Relaxed structures from a DFT study of interstitial H in amorphous In-Ga oxide (In:Ga = 2:1)

They can include metastable forms and reference structures, such as a clean host or a free molecule. Learned potentials proposed many of the starting structures, and made any amorphous part.

A periodic cell (Ga24HIn48O108, charge -1), relaxed in r2SCAN:
181
Lattice="13.2524 0 0 0 13.2524 0 0 0 13.2524" pbc="T T T"
O 9.839 6.758 0.044
O 13.135 0.928 0.133
O 6.642 10.944 0.167
O 10.476 2.222 0.531
Ga 12.245 2.69 0.608
O 11.969 4.614 0.593
Ga 0.522 5.251 0.584
Ga 10.158 5.009 0.727
O 11.74 11.393 0.679
In 4.071 0.224 0.789
O 4.848 9.073 0.807
O 1.753 3.909 0.861
Ga 3.783 7.531 0.88
O 9.442 9.586 0.858
O 1.094 10.138 0.888
O 3.255 11.624 1.026
O 7.381 6.863 1.245
O 8.405 12.782 1.273
Ga 12.428 12.941 1.286
O 2.738 1.659 1.449
O 4.492 5.94 1.456
In 3.687 3.883 1.601
O 7.549 2.542 1.943
In 9.215 7.788 1.883
In 0.712 8.302 1.91
In 9.905 11.326 1.881
In 9.331 1.259 2.088
O 0.826 6.232 2.076
Ga 1.741 11.361 2.073
In 6.582 11.423 2.205
O 12.849 2.446 2.346
O 2.862 8.285 2.346
O 9.654 5.343 2.446
Ga 5.997 6.542 2.401
O 5.388 13.201 2.382
O 11.06 13.235 2.526
O 11.344 7.778 2.615
O 0.544 12.732 2.574
In 1.39 1.514 3.072
O 4.686 3.093 3.199
O 8.217 10.674 3.219
In 6.224 1.618 3.449
Ga 4.135 9.167 3.411
O 5.648 7.974 3.496
In 8.259 4.273 3.583
O 5.22 10.661 3.617
O 2.604 10.904 3.581
O 10.03 2.663 3.713
O 6.377 5.241 3.656
O 0.246 9.434 3.657
O 10.926 10.765 3.739
Ga 11.868 2.911 3.86
In 1.104 5.171 3.948
O 8.868 7.641 3.914
Ga 11.711 9.107 3.851
O 8.67 0.32 4.055
In 10.797 6.229 4.095
O 12.262 4.678 4.165
In 4.075 12.355 4.232
O 1.733 3.216 4.256
O 3.332 5.593 4.345
Ga 4.827 4.499 4.44
In 12.067 12.56 4.354
O 2.683 0.651 4.461
O 12.536 1.403 4.825
O 7.447 2.764 4.791
O 5.704 0.216 4.898
In 7.22 8.277 4.897
In 9.002 11.577 4.895
Ga 8.985 1.802 5.101
O 0.841 6.904 5.051
O 9.409 5.116 5.22
O 3.454 8.862 5.199
In 1.553 10.217 5.248
O 11.359 7.992 5.355
O 0.134 11.707 5.733
In 2.939 2.277 5.782
O 4.638 3.494 5.934
In 2.775 6.961 5.854
O 10.682 12.238 6.008
O 8.896 9.805 6.191
O 3.192 11.531 6.152
O 7.004 6.571 6.285
O 6.341 9.429 6.32
H 0.809 3.948 6.502
O 9.738 1.701 6.744
Ga 8.684 5.877 6.687
Ga 10.239 8.698 6.712
O 8.085 12.307 6.718
In 6.159 0.181 6.84
In 13.111 7.585 6.821
In 4.422 9.94 6.789
In 12.774 1.514 6.89
O 1.346 9.059 7.01
O 4.172 1.11 7.25
Ga 7.448 10.593 7.336
O 1.554 1.453 7.377
O 4.078 6.664 7.445
Ga 9.827 13.189 7.418
O 1.484 6.163 7.601
O 9.346 7.374 7.598
O 11.793 9.2 7.635
In 12.431 11.48 7.584
O 12.023 3.229 7.661
Ga 0.059 4.716 7.688
O 12.001 6.05 7.693
Ga 5.865 6.503 7.734
O 5.683 11.585 7.655
In 2.728 12.863 7.684
O 6.907 1.766 7.846
In 5.158 2.99 7.939
O 11.735 0.188 8.056
O 9.167 4.824 8.147
O 3.217 3.858 8.337
O 6.182 4.779 8.329
In 10.197 2.978 8.461
O 1.147 11.611 8.597
Ga 2.922 5.742 8.7
O 3.901 9.762 8.777
O 9.137 0.069 9.119
In 1.791 9.57 9.067
O 7.457 10.161 9.112
O 11.024 11.069 9.119
O 6.148 7.571 9.192
In 1.834 2.651 9.288
In 10.559 6.125 9.268
O 0.6 4.313 9.471
Ga 11.508 9.385 9.615
In 7.614 4.605 9.745
In 5.4 11.061 9.691
O 3.548 12.666 9.655
In 7.445 1.147 9.787
O 2.413 7.695 9.826
In 8.055 8.274 9.758
O 8.693 2.839 9.874
O 10.217 8.128 9.962
O 5.519 2.408 10.091
O 0.842 1.097 10.242
O 13.23 9.051 10.164
O 3.915 5.725 10.28
O 10.985 4.091 10.408
O 8.54 6.289 10.528
In 4.459 7.774 10.548
In 10.543 12.511 10.477
In 1.617 12.427 10.647
O 6.275 12.78 10.581
O 12.163 6.409 10.723
In 4.469 0.823 10.981
O 10.995 1.215 10.994
Ga 12.77 4.569 10.974
O 2.98 2.729 11.089
In 4.598 4.074 11.227
O 12.739 12.294 11.333
In 1.029 7.442 11.371
O 4.876 9.856 11.377
O 1.782 10.508 11.424
Ga 12.717 1.01 11.475
O 6.635 4.482 11.636
O 11.043 9.732 11.707
In 9.791 2.746 11.759
O 7.928 8.94 11.822
O 9.134 11.802 11.839
O 8.045 1.488 12.009
O 13.085 2.942 12.076
O 0.865 5.486 12.073
O 5.821 7.396 12.146
In 11.204 7.649 12.079
O 2.795 0.279 12.227
Ga 9.288 10.066 12.341
In 7.598 6.253 12.469
In 12.972 10.406 12.45
O 2.786 7.917 12.63
In 7.388 12.756 12.575
Ga 6.177 9.226 12.684
In 1.863 2.194 12.778
O 5.645 0.809 12.853
In 3.208 10.058 12.884
O 8.818 4.266 12.97
O 13.041 8.165 13.027
In 6.835 2.801 13.166
O 4.802 3.377 13.221

A periodic cell (Ga24HIn48O108, charge -1), relaxed in HSE06:
181
Lattice="13.2524 0 0 0 13.2524 0 0 0 13.2524" pbc="T T T"
O 13.121 0.933 0.146
O 9.848 6.761 0.051
O 6.629 10.965 0.171
O 10.469 2.228 0.535
Ga 12.238 2.691 0.613
O 11.967 4.612 0.61
Ga 0.519 5.254 0.589
Ga 10.153 5.008 0.724
O 11.722 11.418 0.692
In 4.064 0.22 0.776
O 1.788 3.938 0.827
O 4.856 9.077 0.781
Ga 3.801 7.544 0.911
O 9.43 9.597 0.872
O 1.065 10.145 0.933
O 3.238 11.626 1.001
O 7.386 6.842 1.233
O 8.43 12.794 1.252
Ga 12.426 12.953 1.31
O 2.742 1.669 1.423
O 4.507 5.951 1.469
In 3.714 3.899 1.557
O 7.536 2.519 1.921
In 9.203 7.792 1.875
In 0.772 8.302 1.917
In 9.901 11.336 1.891
In 9.329 1.261 2.09
O 0.825 6.235 2.085
Ga 1.747 11.378 2.076
In 6.573 11.438 2.201
O 12.861 2.454 2.348
O 9.641 5.32 2.444
Ga 6.018 6.537 2.411
O 2.895 8.293 2.378
O 5.382 13.208 2.365
O 11.064 13.243 2.547
O 11.298 7.77 2.624
O 0.561 12.755 2.566
In 1.412 1.535 3.049
O 4.679 3.114 3.17
O 8.213 10.727 3.212
In 6.206 1.631 3.426
Ga 4.154 9.161 3.446
O 5.665 7.976 3.495
In 8.254 4.282 3.594
O 5.2 10.679 3.597
O 2.587 10.924 3.595
O 10.034 2.663 3.711
O 6.369 5.235 3.668
O 0.255 9.373 3.676
O 10.937 10.762 3.731
Ga 11.712 9.099 3.84
Ga 11.871 2.91 3.858
O 8.827 7.636 3.893
In 1.099 5.167 3.965
O 8.681 0.325 4.053
In 10.791 6.224 4.074
O 12.258 4.681 4.154
In 4.063 12.365 4.23
O 1.714 3.212 4.275
O 2.695 0.673 4.431
Ga 4.802 4.493 4.436
O 3.318 5.595 4.375
In 12.042 12.571 4.375
O 12.511 1.408 4.842
O 7.45 2.757 4.758
O 5.693 0.229 4.874
In 7.213 8.256 4.913
In 8.992 11.586 4.896
Ga 8.99 1.804 5.091
O 0.848 6.863 5.107
O 9.409 5.128 5.209
O 3.462 8.861 5.22
In 1.542 10.222 5.247
O 11.355 7.987 5.344
O 0.104 11.682 5.728
In 2.927 2.26 5.787
O 4.622 3.475 5.924
In 2.773 6.966 5.878
O 10.658 12.252 5.998
O 3.184 11.547 6.148
O 8.899 9.813 6.191
O 7.022 6.57 6.304
O 6.338 9.456 6.285
H 0.84 3.953 6.541
Ga 8.707 5.883 6.683
Ga 10.248 8.71 6.695
O 8.073 12.305 6.705
In 6.151 0.168 6.807
O 9.705 1.72 6.753
In 13.101 7.594 6.826
In 4.431 9.974 6.771
In 12.784 1.544 6.888
O 1.342 9.051 6.998
O 4.164 1.092 7.228
Ga 7.449 10.594 7.322
O 1.551 1.44 7.388
O 4.098 6.604 7.428
Ga 9.83 13.209 7.407
O 12.014 3.25 7.635
O 9.38 7.369 7.569
O 11.79 9.218 7.619
In 12.451 11.499 7.597
O 5.685 11.595 7.649
Ga 0.07 4.731 7.717
O 12.025 6.07 7.721
O 1.507 6.172 7.665
Ga 5.88 6.469 7.74
In 2.736 12.856 7.7
O 6.882 1.728 7.844
In 5.164 2.962 7.924
O 11.743 0.201 8.015
O 9.179 4.843 8.156
O 3.225 3.797 8.343
O 6.189 4.748 8.342
In 10.209 3.007 8.46
O 1.158 11.601 8.605
Ga 2.968 5.659 8.666
O 3.895 9.804 8.737
In 1.8 9.557 9.047
O 9.143 0.043 9.111
O 7.429 10.144 9.091
O 11.097 11.081 9.15
O 6.156 7.561 9.177
In 1.821 2.63 9.309
In 10.544 6.167 9.255
O 0.582 4.275 9.487
Ga 11.528 9.374 9.605
In 7.635 4.597 9.746
In 5.403 11.058 9.677
O 3.533 12.674 9.665
In 7.451 1.127 9.768
O 8.69 2.822 9.848
In 8.04 8.29 9.787
O 2.47 7.779 9.917
O 10.193 8.165 9.938
O 5.505 2.384 10.081
O 13.246 8.983 10.112
O 0.841 1.085 10.272
O 3.911 5.707 10.265
O 10.979 4.035 10.409
O 8.523 6.3 10.525
In 4.495 7.752 10.532
In 10.533 12.501 10.482
O 6.277 12.773 10.57
O 12.075 6.377 10.731
In 1.613 12.415 10.664
In 4.478 0.807 10.981
O 10.992 1.181 11.027
Ga 12.743 4.565 10.978
O 2.974 2.741 11.091
In 4.612 4.052 11.196
In 1.059 7.48 11.401
O 4.871 9.853 11.358
O 12.751 12.286 11.361
Ga 12.714 0.99 11.5
O 1.746 10.514 11.47
O 6.641 4.473 11.614
O 11.057 9.709 11.726
In 9.789 2.728 11.75
O 7.924 8.97 11.823
O 9.13 11.788 11.828
O 8.036 1.484 11.989
O 13.09 2.945 12.094
O 0.805 5.533 12.074
O 5.841 7.405 12.122
In 11.226 7.643 12.101
O 2.803 0.295 12.22
Ga 9.304 10.063 12.352
In 7.589 6.23 12.464
In 12.959 10.421 12.5
In 7.395 12.754 12.572
O 2.737 7.929 12.726
Ga 6.175 9.245 12.668
O 5.641 0.795 12.845
In 1.861 2.203 12.767
O 8.828 4.265 12.949
In 3.209 10.049 12.876
O 13.045 8.187 13.025
In 6.84 2.782 13.152
O 4.834 3.395 13.197

A periodic cell (Ga24HIn48O108, charge -1), relaxed in r2SCAN:
181
Lattice="13.2524 0 0 0 13.2524 0 0 0 13.2524" pbc="T T T"
O 9.859 6.741 0.041
O 13.153 0.893 0.09
O 6.646 10.954 0.199
O 10.477 2.155 0.493
O 11.979 4.562 0.544
Ga 12.245 2.632 0.564
Ga 0.529 5.198 0.561
O 11.746 11.384 0.647
Ga 10.175 4.986 0.7
In 4.103 0.202 0.827
O 4.861 9.085 0.814
O 9.458 9.569 0.85
O 1.753 3.859 0.864
Ga 3.807 7.535 0.854
O 1.115 10.158 0.851
O 3.284 11.613 1.082
O 7.413 6.797 1.261
O 8.398 12.765 1.29
Ga 12.409 12.941 1.259
O 4.493 5.939 1.448
O 2.749 1.616 1.468
In 3.696 3.866 1.598
In 0.733 8.3 1.838
O 7.546 2.544 1.942
In 9.233 7.766 1.873
In 9.919 11.307 1.868
O 0.842 6.232 2.012
In 9.315 1.247 2.077
Ga 1.728 11.353 2.079
In 6.584 11.419 2.239
O 12.811 2.402 2.316
O 2.879 8.299 2.321
O 9.691 5.282 2.432
Ga 5.998 6.528 2.395
O 5.39 13.198 2.485
O 11.034 13.201 2.523
O 11.342 7.741 2.606
O 0.514 12.715 2.569
In 1.357 1.511 3.062
O 4.708 3.1 3.202
O 8.229 10.646 3.218
Ga 4.163 9.168 3.397
In 6.224 1.617 3.498
O 5.686 7.996 3.458
In 8.253 4.263 3.552
O 0.268 9.383 3.591
O 2.568 10.921 3.607
O 10.034 2.605 3.718
O 6.387 5.254 3.676
O 5.199 10.699 3.662
O 10.947 10.729 3.725
Ga 11.738 9.068 3.835
Ga 11.875 2.882 3.861
In 1.117 5.215 3.864
O 8.889 7.602 3.904
O 8.507 0.311 4.09
O 1.764 3.288 4.098
In 10.801 6.193 4.087
O 12.286 4.653 4.167
O 3.377 5.602 4.338
In 3.991 12.383 4.272
In 12.128 12.534 4.336
Ga 4.849 4.485 4.457
O 2.559 0.681 4.55
O 12.578 1.381 4.803
O 7.437 2.788 4.803
In 7.239 8.216 4.889
In 9.077 11.522 4.87
O 0.88 6.899 5.028
O 5.353 0.499 5.089
Ga 8.968 1.797 5.096
O 9.403 5.084 5.206
O 3.483 8.822 5.175
In 1.561 10.078 5.231
O 11.406 7.946 5.343
O 0.053 11.456 5.688
In 2.814 2.415 5.758
In 2.808 6.909 5.87
O 4.578 3.517 5.978
O 10.695 12.304 5.958
O 8.956 9.754 6.187
O 3.207 11.46 6.173
O 7.012 6.55 6.297
O 6.367 9.392 6.301
In 6.358 0.031 6.736
Ga 8.69 5.839 6.684
Ga 10.301 8.647 6.71
O 8.137 12.195 6.688
O 9.608 1.695 6.78
In 13.143 7.482 6.821
In 4.44 9.863 6.801
In 12.922 1.539 6.892
H 1.094 0.322 7.012
O 1.438 8.898 7.009
O 1.222 3.018 7.1
Ga 7.503 10.488 7.327
O 11.956 3.284 7.42
Ga 9.884 13.206 7.415
O 1.529 5.904 7.501
O 4.089 6.739 7.503
O 9.399 7.324 7.58
O 11.849 9.129 7.646
In 12.475 11.52 7.586
O 5.68 11.554 7.631
O 3.448 1.468 7.671
O 12.085 5.972 7.741
In 2.693 12.758 7.694
O 6.734 1.635 7.849
Ga 0.116 4.562 7.769
Ga 5.876 6.468 7.757
O 11.736 0.234 8.034
In 5.126 2.98 7.958
O 9.182 4.811 8.153
O 6.249 4.74 8.296
In 10.242 2.986 8.431
O 1.15 11.489 8.626
O 3.469 4.044 8.723
Ga 2.933 5.854 8.812
O 3.938 9.671 8.809
In 1.796 9.501 9.063
O 7.469 10.126 9.106
O 11.067 11.056 9.089
O 9.108 13.245 9.091
In 2.023 2.63 9.172
O 6.194 7.532 9.211
In 10.588 6.103 9.257
O 0.625 4.201 9.525
Ga 11.541 9.362 9.585
O 3.601 12.568 9.649
O 2.345 7.588 9.748
In 5.403 11.061 9.683
In 7.438 1.113 9.781
O 8.705 2.787 9.822
In 7.644 4.579 9.755
In 8.081 8.25 9.79
O 10.245 8.111 9.954
O 0.895 1.058 10.069
O 5.568 2.368 10.123
O 13.241 9.024 10.206
O 11.007 4.039 10.356
O 3.929 5.854 10.462
O 8.571 6.266 10.547
In 10.555 12.498 10.451
In 4.511 7.834 10.564
In 1.655 12.399 10.64
O 6.292 12.751 10.606
O 12.161 6.36 10.748
O 11.036 1.202 10.932
In 4.473 0.796 10.988
Ga 12.789 4.526 10.973
O 3.016 2.632 11.102
In 4.571 4.067 11.149
O 12.78 12.296 11.286
Ga 12.783 1.018 11.363
In 1.042 7.408 11.386
O 4.904 9.867 11.391
O 1.818 10.475 11.408
O 6.63 4.466 11.623
In 9.798 2.702 11.726
O 11.062 9.73 11.688
O 7.955 8.982 11.813
O 9.173 11.82 11.855
O 8.045 1.476 12.002
O 13.111 2.894 12.043
O 0.894 5.452 12.064
In 11.21 7.644 12.064
O 2.807 0.209 12.234
O 5.879 7.429 12.179
Ga 9.326 10.077 12.336
In 12.994 10.403 12.41
In 7.599 6.213 12.475
O 2.807 7.94 12.602
In 7.405 12.746 12.583
Ga 6.213 9.244 12.704
In 1.891 2.149 12.787
O 5.656 0.784 12.884
O 8.846 4.238 12.935
In 3.225 10.08 12.899
O 13.051 8.158 13.022
In 6.814 2.791 13.145
O 4.787 3.374 13.195

A periodic cell (Ga24HIn48O108, charge -1), relaxed in HSE06:
181
Lattice="13.2524 0 0 0 13.2524 0 0 0 13.2524" pbc="T T T"
O 13.146 0.897 0.1
O 9.876 6.749 0.055
O 6.633 10.975 0.199
O 10.476 2.161 0.499
Ga 12.242 2.634 0.569
O 11.985 4.562 0.567
Ga 0.531 5.202 0.562
Ga 10.178 4.988 0.705
O 11.737 11.406 0.663
In 4.099 0.202 0.807
O 1.792 3.888 0.825
O 4.867 9.098 0.785
Ga 3.832 7.548 0.866
O 9.454 9.581 0.859
O 1.096 10.157 0.893
O 3.265 11.621 1.055
O 7.423 6.772 1.258
O 8.427 12.776 1.259
Ga 12.41 12.955 1.28
O 2.751 1.623 1.44
O 4.506 5.95 1.454
In 3.722 3.883 1.558
O 7.537 2.523 1.922
In 9.221 7.777 1.867
In 0.773 8.299 1.854
In 9.917 11.32 1.874
O 0.843 6.233 2.021
In 9.316 1.247 2.077
Ga 1.734 11.373 2.079
In 6.577 11.438 2.232
O 12.83 2.405 2.317
O 2.903 8.308 2.324
O 9.676 5.261 2.435
Ga 6.016 6.517 2.401
O 5.389 13.21 2.456
O 11.04 13.207 2.539
O 11.3 7.735 2.618
O 0.527 12.736 2.568
In 1.385 1.531 3.044
O 4.699 3.121 3.175
O 8.227 10.701 3.204
Ga 4.172 9.161 3.417
In 6.204 1.631 3.472
O 5.687 7.99 3.454
In 8.246 4.266 3.561
O 0.268 9.327 3.616
O 5.173 10.713 3.627
O 2.546 10.944 3.619
O 10.04 2.606 3.71
O 6.377 5.246 3.689
O 10.953 10.728 3.719
Ga 11.73 9.061 3.832
Ga 11.88 2.882 3.853
In 1.102 5.213 3.874
O 8.845 7.607 3.886
O 8.539 0.309 4.077
O 1.733 3.29 4.123
O 12.27 4.658 4.15
In 10.785 6.188 4.073
In 3.98 12.392 4.271
In 12.112 12.547 4.35
O 3.363 5.602 4.378
O 2.585 0.714 4.528
Ga 4.822 4.479 4.458
O 12.555 1.388 4.819
O 7.443 2.77 4.768
In 7.215 8.184 4.902
In 9.075 11.528 4.867
O 5.395 0.46 5.046
Ga 8.979 1.792 5.078
O 0.877 6.855 5.073
O 9.385 5.103 5.199
O 3.479 8.828 5.186
In 1.547 10.091 5.23
O 11.39 7.937 5.335
O 0.033 11.454 5.692
In 2.785 2.417 5.779
In 2.795 6.917 5.896
O 10.68 12.322 5.943
O 4.572 3.478 5.963
O 8.964 9.771 6.193
O 3.201 11.489 6.166
O 7.01 6.556 6.329
O 6.367 9.423 6.259
In 6.362 0.032 6.714
Ga 8.692 5.845 6.688
Ga 10.299 8.653 6.701
O 8.13 12.2 6.673
O 9.592 1.713 6.777
In 13.119 7.48 6.822
In 4.452 9.908 6.769
In 12.913 1.558 6.888
H 1.083 0.322 7.024
O 1.419 8.888 6.986
O 1.212 3.017 7.123
Ga 7.504 10.495 7.309
O 11.954 3.293 7.435
Ga 9.888 13.226 7.4
O 4.089 6.705 7.503
O 1.525 5.917 7.554
O 9.413 7.321 7.56
O 11.841 9.127 7.635
In 12.504 11.545 7.602
O 5.686 11.572 7.618
O 3.427 1.458 7.672
In 2.695 12.752 7.713
Ga 0.114 4.571 7.801
O 12.088 5.98 7.766
Ga 5.871 6.453 7.783
O 6.695 1.615 7.852
O 11.738 0.24 8.009
In 5.111 2.975 7.955
O 9.183 4.827 8.164
O 6.246 4.726 8.319
In 10.238 3.011 8.428
O 1.164 11.475 8.634
O 3.458 4.024 8.714
O 3.915 9.733 8.746
Ga 2.95 5.838 8.822
In 1.81 9.474 9.022
O 7.44 10.108 9.078
O 11.146 11.059 9.122
O 9.114 13.236 9.075
In 2.013 2.625 9.191
O 6.18 7.532 9.226
In 10.566 6.14 9.25
O 0.611 4.182 9.548
Ga 11.567 9.34 9.575
In 5.398 11.054 9.661
O 3.593 12.566 9.662
In 7.437 1.102 9.762
O 8.698 2.775 9.803
In 7.655 4.571 9.761
O 2.421 7.612 9.787
In 8.061 8.265 9.816
O 10.222 8.144 9.939
O 0.905 1.051 10.105
O 5.559 2.348 10.121
O 0.02 8.939 10.139
O 10.997 3.987 10.363
In 10.546 12.493 10.44
O 3.939 5.815 10.472
O 8.55 6.276 10.544
In 4.53 7.786 10.608
O 6.297 12.741 10.587
In 1.655 12.382 10.655
O 12.075 6.327 10.756
In 4.479 0.78 10.982
O 11.037 1.165 10.968
Ga 12.761 4.521 10.978
O 3.02 2.635 11.106
In 4.593 4.036 11.145
O 12.806 12.286 11.315
Ga 12.785 0.997 11.388
In 1.081 7.442 11.397
O 4.901 9.848 11.364
O 1.786 10.47 11.454
O 6.647 4.447 11.618
In 9.801 2.684 11.719
O 11.096 9.7 11.711
O 7.957 9.021 11.809
O 9.18 11.802 11.836
O 8.044 1.468 11.985
O 13.115 2.897 12.062
O 0.839 5.501 12.062
In 11.244 7.633 12.092
O 2.815 0.22 12.225
O 5.916 7.433 12.187
Ga 9.357 10.071 12.341
In 7.605 6.183 12.478
In 12.99 10.423 12.464
O 2.823 7.938 12.624
In 7.418 12.737 12.568
Ga 6.22 9.265 12.687
In 1.89 2.154 12.772
O 5.656 0.766 12.867
O 8.869 4.24 12.92
In 3.233 10.078 12.892
O 13.078 8.17 13.022
In 6.824 2.761 13.135
O 4.824 3.377 13.187
